Relaxed structures from a DFT study of SiH3N(CH3)2 adsorbed on Si-terminated TiSi(210) (axes b < c < a)

They can include metastable forms and reference structures, such as a clean host or a free molecule. Learned potentials proposed many of the starting structures, and made any amorphous part.

A slab (C2H9NSi33Ti32), relaxed in rev-vdW-DF2 with the first 36 atoms held:
77
Lattice="10.9641 0 0 -4.5495 8.8918 0 0 0 25" pbc="T T F"
Si -0.157 1.901 6
Si 4.657 3.206 6
Si -2.432 6.347 6
Si 2.382 7.652 6
Ti 2.087 3.151 6.142
Ti 6.984 4.295 6.142
Ti -0.188 7.597 6.142
Ti 4.709 8.741 6.142
Ti 1.447 0.019 6.636
Ti 6.344 1.162 6.636
Ti -0.828 4.465 6.636
Ti 4.069 5.608 6.636
Si 3.774 1.107 6.778
Si 8.588 2.413 6.778
Si 1.499 5.553 6.778
Si 6.313 6.859 6.778
Si 8.401 0.67 8.426
Si 2.251 1.975 8.426
Si 6.126 5.116 8.426
Si -0.024 6.421 8.426
Ti -0.319 1.92 8.568
Ti 4.578 3.064 8.568
Ti -2.594 6.366 8.568
Ti 2.303 7.51 8.568
Ti 7.73 3.234 9.062
Ti 1.663 4.377 9.062
Ti 5.455 7.68 9.062
Ti -0.612 8.823 9.062
Si 6.182 1.181 9.204
Si -0.907 4.322 9.204
Si 3.907 5.627 9.204
Si -3.182 8.768 9.204
Si -0.155 0.744 10.852
Si 3.72 3.885 10.852
Si -2.43 5.19 10.852
Si 1.445 8.331 10.852
Ti 8.226 0.69 11.038
Ti 2.172 1.827 11.048
Ti 5.959 5.138 11.03
Ti -0.098 6.266 11.035
Ti 5.313 2.004 11.499
Ti -0.744 3.146 11.503
Ti 3.046 6.444 11.493
Ti -3.022 7.589 11.5
Si 7.622 3.129 11.624
Si 5.351 7.576 11.615
Si -0.747 8.792 11.633
Si 1.513 4.357 11.672
Ti -0.194 0.621 13.349
Ti 3.604 3.884 13.341
Ti -2.486 5.063 13.346
Ti 1.327 8.317 13.427
Si 1.308 2.724 13.529
Si 6.189 3.906 13.521
Si -0.977 7.153 13.471
Si 3.938 8.344 13.498
Ti 5.635 6.341 13.75
Ti 2.922 0.823 13.77
Ti 7.861 1.884 13.767
Ti 0.68 5.293 13.976
Si 5.206 1.852 14.149
Si 3.068 6.226 14.119
Si -0.95 3.14 14.155
Si -3.189 7.623 14.191
H 1.601 8.729 15.172
Si 1.112 7.313 15.919
N 0.541 5.525 16.141
H -1.52 6.063 16.273
H 2.504 4.779 16.517
H -0.031 7.982 16.638
H 1.181 3.618 16.819
H -1.132 4.404 16.801
C -0.781 5.448 16.803
H 2.309 7.308 16.828
C 1.483 4.675 16.906
H -0.709 5.804 17.847
H 1.477 4.962 17.973

A slab (C2H9NSi33Ti32), relaxed in rev-vdW-DF2 with the first 36 atoms held:
77
Lattice="10.9641 0 0 -4.5495 8.8918 0 0 0 25" pbc="T T F"
Si -0.157 1.901 6
Si 4.657 3.206 6
Si -2.432 6.347 6
Si 2.382 7.652 6
Ti 2.087 3.151 6.142
Ti 6.984 4.295 6.142
Ti -0.188 7.597 6.142
Ti 4.709 8.741 6.142
Ti 1.447 0.019 6.636
Ti 6.344 1.162 6.636
Ti -0.828 4.465 6.636
Ti 4.069 5.608 6.636
Si 3.774 1.107 6.778
Si 8.588 2.413 6.778
Si 1.499 5.553 6.778
Si 6.313 6.859 6.778
Si 8.401 0.67 8.426
Si 2.251 1.975 8.426
Si 6.126 5.116 8.426
Si -0.024 6.421 8.426
Ti -0.319 1.92 8.568
Ti 4.578 3.064 8.568
Ti -2.594 6.366 8.568
Ti 2.303 7.51 8.568
Ti 7.73 3.234 9.062
Ti 1.663 4.377 9.062
Ti 5.455 7.68 9.062
Ti -0.612 8.823 9.062
Si 6.182 1.181 9.204
Si -0.907 4.322 9.204
Si 3.907 5.627 9.204
Si -3.182 8.768 9.204
Si -0.155 0.744 10.852
Si 3.72 3.885 10.852
Si -2.43 5.19 10.852
Si 1.445 8.331 10.852
Ti 8.221 0.688 11.04
Ti 2.17 1.826 11.035
Ti 5.959 5.136 11.041
Ti -0.097 6.271 11.036
Ti 5.33 2.006 11.498
Ti -0.748 3.141 11.499
Ti 3.05 6.45 11.498
Ti -3.025 7.592 11.509
Si 1.518 4.351 11.618
Si 5.35 7.58 11.616
Si -0.751 8.8 11.622
Si 7.634 3.123 11.672
Ti -0.212 0.633 13.347
Ti 3.583 3.923 13.339
Ti -2.496 5.102 13.352
Ti 1.306 8.393 13.442
Si 1.295 2.741 13.514
Si 6.18 3.924 13.511
Si -0.987 7.183 13.49
Si 3.916 8.347 13.489
Ti 2.893 0.829 13.745
Ti 0.668 5.284 13.76
Ti 5.598 6.351 13.757
Ti 7.833 1.879 13.973
Si 5.137 1.895 14.13
Si -0.933 3.22 14.148
Si 2.998 6.25 14.149
Si -3.212 7.631 14.199
H 1.002 8.056 15.207
Si 6.558 0.264 15.942
N 7.824 1.659 16.134
H 9.487 0.332 16.278
H 6.328 3.137 16.485
H 2.81 8.087 16.634
C 9.064 1.2 16.8
H 9.81 2.012 16.786
H 8.006 3.679 16.763
H 5.508 0.762 16.893
C 7.308 2.832 16.874
H 8.858 0.917 17.848
H 7.204 2.592 17.947

A slab (C2H9NSi33Ti32), relaxed in rev-vdW-DF2 with the first 36 atoms held:
77
Lattice="10.9641 0 0 -4.5495 8.8918 0 0 0 25" pbc="T T F"
Si -0.157 1.901 6
Si 4.657 3.206 6
Si -2.432 6.347 6
Si 2.382 7.652 6
Ti 2.087 3.151 6.142
Ti 6.984 4.295 6.142
Ti -0.188 7.597 6.142
Ti 4.709 8.741 6.142
Ti 1.447 0.019 6.636
Ti 6.344 1.162 6.636
Ti -0.828 4.465 6.636
Ti 4.069 5.608 6.636
Si 3.774 1.107 6.778
Si 8.588 2.413 6.778
Si 1.499 5.553 6.778
Si 6.313 6.859 6.778
Si 8.401 0.67 8.426
Si 2.251 1.975 8.426
Si 6.126 5.116 8.426
Si -0.024 6.421 8.426
Ti -0.319 1.92 8.568
Ti 4.578 3.064 8.568
Ti -2.594 6.366 8.568
Ti 2.303 7.51 8.568
Ti 7.73 3.234 9.062
Ti 1.663 4.377 9.062
Ti 5.455 7.68 9.062
Ti -0.612 8.823 9.062
Si 6.182 1.181 9.204
Si -0.907 4.322 9.204
Si 3.907 5.627 9.204
Si -3.182 8.768 9.204
Si -0.155 0.744 10.852
Si 3.72 3.885 10.852
Si -2.43 5.19 10.852
Si 1.445 8.331 10.852
Ti 8.236 0.673 11.042
Ti 2.173 1.827 11.029
Ti 5.959 5.163 11.012
Ti -0.108 6.269 11.036
Ti 5.321 1.993 11.479
Ti -0.743 3.136 11.518
Ti 3.053 6.455 11.529
Ti -3.022 7.592 11.485
Si 7.643 3.11 11.633
Si 1.513 4.354 11.616
Si -0.76 8.794 11.61
Si 5.36 7.573 11.718
Ti 3.557 3.943 13.344
Si 6.098 3.931 13.306
Ti -0.231 0.683 13.36
Ti -2.494 5.059 13.385
Ti 1.309 8.383 13.352
Si 1.326 2.733 13.507
Si -0.97 7.193 13.495
Si 3.899 8.411 13.581
Ti 2.928 0.827 13.746
Ti 0.662 5.277 13.766
Ti 7.82 2.035 13.924
Ti 5.604 6.282 14.041
Si 5.188 1.857 14.123
Si -3.221 7.708 14.095
Si -0.879 3.169 14.2
Si 2.937 6.318 14.212
H -2.404 5.473 15.164
H 7.201 2.631 15.666
Si 7.691 4.192 15.668
H 4.734 3.664 16.112
N 6.189 5.225 16.102
H -3.458 6.805 16.694
C 5.103 4.464 16.767
H 8.398 4.106 16.995
H 4.262 5.137 16.998
C 6.601 6.296 17.05
H 5.795 7.045 17.132
H 5.466 4.013 17.711
H 6.796 5.878 18.053

A slab (C2H9NSi33Ti32), relaxed in rev-vdW-DF2 with the first 36 atoms held:
77
Lattice="10.9641 0 0 -4.5495 8.8918 0 0 0 25" pbc="T T F"
Si -0.157 1.901 6
Si 4.657 3.206 6
Si -2.432 6.347 6
Si 2.382 7.652 6
Ti 2.087 3.151 6.142
Ti 6.984 4.295 6.142
Ti -0.188 7.597 6.142
Ti 4.709 8.741 6.142
Ti 1.447 0.019 6.636
Ti 6.344 1.162 6.636
Ti -0.828 4.465 6.636
Ti 4.069 5.608 6.636
Si 3.774 1.107 6.778
Si 8.588 2.413 6.778
Si 1.499 5.553 6.778
Si 6.313 6.859 6.778
Si 8.401 0.67 8.426
Si 2.251 1.975 8.426
Si 6.126 5.116 8.426
Si -0.024 6.421 8.426
Ti -0.319 1.92 8.568
Ti 4.578 3.064 8.568
Ti -2.594 6.366 8.568
Ti 2.303 7.51 8.568
Ti 7.73 3.234 9.062
Ti 1.663 4.377 9.062
Ti 5.455 7.68 9.062
Ti -0.612 8.823 9.062
Si 6.182 1.181 9.204
Si -0.907 4.322 9.204
Si 3.907 5.627 9.204
Si -3.182 8.768 9.204
Si -0.155 0.744 10.852
Si 3.72 3.885 10.852
Si -2.43 5.19 10.852
Si 1.445 8.331 10.852
Ti 8.222 0.692 11.043
Ti 2.175 1.816 11.037
Ti 5.953 5.145 11.033
Ti -0.096 6.269 11.046
Ti 5.313 2.002 11.503
Ti -0.746 3.142 11.511
Ti 3.043 6.436 11.496
Ti -3.04 7.591 11.502
Si 7.621 3.135 11.621
Si 1.526 4.338 11.626
Si 5.33 7.586 11.621
Si -0.754 8.788 11.626
Ti -0.213 0.631 13.355
Ti 3.596 3.912 13.352
Ti -2.488 5.069 13.356
Ti 1.29 8.328 13.428
Si 1.307 2.722 13.521
Si 6.185 3.916 13.519
Si -1 7.158 13.484
Si 3.905 8.345 13.516
Ti 5.632 6.345 13.736
Ti 2.931 0.829 13.763
Ti 7.878 1.911 13.761
Ti 0.671 5.282 13.766
Si 5.222 1.86 14.165
Si -0.935 3.174 14.193
Si -3.203 7.637 14.199
Si 3.071 6.22 14.318
H 1.325 8.53 15.276
H 0.505 5.421 15.612
Si 0.927 7.007 15.657
N 2.631 6.644 16.32
H 3.255 8.67 16.361
H 2.305 4.569 16.616
H 0.044 7.357 16.823
H 4.422 7.51 17.048
C 3.352 7.757 16.962
C 2.794 5.414 17.12
H 3.866 5.183 17.228
H 2.944 7.943 17.97
H 2.349 5.548 18.121

A slab (C2H9NSi33Ti32), relaxed in rev-vdW-DF2 with the first 36 atoms held:
77
Lattice="10.9641 0 0 -4.5495 8.8918 0 0 0 25" pbc="T T F"
Si -0.157 1.901 6
Si 4.657 3.206 6
Si -2.432 6.347 6
Si 2.382 7.652 6
Ti 2.087 3.151 6.142
Ti 6.984 4.295 6.142
Ti -0.188 7.597 6.142
Ti 4.709 8.741 6.142
Ti 1.447 0.019 6.636
Ti 6.344 1.162 6.636
Ti -0.828 4.465 6.636
Ti 4.069 5.608 6.636
Si 3.774 1.107 6.778
Si 8.588 2.413 6.778
Si 1.499 5.553 6.778
Si 6.313 6.859 6.778
Si 8.401 0.67 8.426
Si 2.251 1.975 8.426
Si 6.126 5.116 8.426
Si -0.024 6.421 8.426
Ti -0.319 1.92 8.568
Ti 4.578 3.064 8.568
Ti -2.594 6.366 8.568
Ti 2.303 7.51 8.568
Ti 7.73 3.234 9.062
Ti 1.663 4.377 9.062
Ti 5.455 7.68 9.062
Ti -0.612 8.823 9.062
Si 6.182 1.181 9.204
Si -0.907 4.322 9.204
Si 3.907 5.627 9.204
Si -3.182 8.768 9.204
Si -0.155 0.744 10.852
Si 3.72 3.885 10.852
Si -2.43 5.19 10.852
Si 1.445 8.331 10.852
Ti 8.232 0.695 11.028
Ti 2.18 1.821 11.042
Ti 5.95 5.137 11.042
Ti -0.099 6.264 11.039
Ti 5.317 1.994 11.499
Ti -0.753 3.146 11.488
Ti 3.041 6.452 11.496
Ti -3.02 7.587 11.511
Si 7.616 3.137 11.622
Si 1.526 4.343 11.644
Si 5.349 7.578 11.622
Si -0.755 8.78 11.639
Ti -0.212 0.622 13.349
Ti 1.327 8.323 13.345
Ti -2.486 5.073 13.351
Si 1.288 2.705 13.491
Ti 3.579 3.863 13.451
Si 6.187 3.908 13.533
Si -0.965 7.16 13.531
Si 3.913 8.362 13.51
Ti 2.958 0.845 13.822
Ti 7.888 1.898 13.755
Ti 0.661 5.263 13.81
Ti 5.608 6.357 13.772
Si 5.321 1.774 14.126
Si 2.965 6.298 14.141
Si -0.938 3.172 14.153
Si -3.204 7.623 14.195
H 3.581 4.078 15.307
H 2.87 1.017 15.701
Si 3.241 2.591 15.845
H 0.653 4.7 16.058
H -0.125 2.196 16.82
H 4.418 2.449 16.769
N 1.822 3.05 16.776
H 2.246 5.119 16.804
C 1.406 4.417 16.87
H 1.212 1.066 17.142
C 0.865 2.095 17.309
H 0.863 4.609 17.812
H 0.724 2.24 18.396
